LaHAt2 (P63/mmc)

LaHAt2 was built from YHAt2 (P63/mmc; itself a constructed crystal) by replacing Y by La.

How was it computed?
HSE06+D3: hybrid DFT (VASP), gave the structure
r2SCAN+D3(BJ): meta-GGA DFT (our DFT code), relaxed for itself
PET-MAD-S 1.6+D3(BJ): machine-learned potential, relaxed for itself

Computing times, on virtual CPUs of a shared Intel Xeon server
Method | k-points | One run
HSE06+D3 (VASP) | 4×4×1 | not given
r2SCAN+D3(BJ) (our DFT code) | 8×8×2 | 99 s on 2 CPUs
TASK (VASP) | 8×8×2 | not given
DSH (VASP) | 4×4×1 | not given
PET-MAD-S 1.6+D3(BJ) | n/a | under 1 s on 1 CPU
One run is the wall time to compute the 8-atom cell from scratch, at fixed geometry with those k-points, plus any analysis of its bands, orbitals and charges, which differs between methods. One run of DSH (VASP) leaves out the run for its permittivity. Semilocal runs correct the energies, forces and stresses of HSE06+D3 (VASP) for a coarse k-mesh, and a single run's time leaves them out.

Spin-orbit coupling splits the 6p bands of At by 2 eV or more, so the gaps, masses and densities of states of a method without it are rough. HSE06+D3 (VASP): In tests on layered crystals, this functional mostly had a layer's own lattice within 1%, but put the layers 2 to 3% too far apart. The HSE06+D3 k-mesh is coarse, which can put its gap about 0.05 eV off.

Where are the atoms?
The crystal is hexagonal (P63/mmc). Its primitive cell in extended XYZ format, in Å:
8
Lattice="4.2534 0 0 -2.1267 3.6835 0 0 0 16.2728" pbc="T T T"
H 0 2.456 4.068
H 2.127 1.228 12.205
La 0 0 4.068
La 0 0 12.205
At 0 2.456 9.943
At 2.127 1.228 6.33
At 2.127 1.228 1.807
At 0 2.456 14.466

What does the calculation predict?
Property | HSE06+D3 | r2SCAN+D3(BJ) | PET-MAD-S 1.6+D3(BJ)
Band gap (eV) | 3.61 | 3.04 | n/a
Formation energy (eV/atom) | n/a | −1.534 | −1.446
Volume per atom (Å³) | 31.87 | 31.78 | 32.33
Bulk modulus (GPa) | n/a | n/a | 26
Harmonic-mean hole mass (m_e) | n/a | 1.54 | n/a

In HSE06+D3 the gap is indirect.

What is known of its stability?
At 0 K, HSE06+D3 finds no imaginary vibration at the zone centre.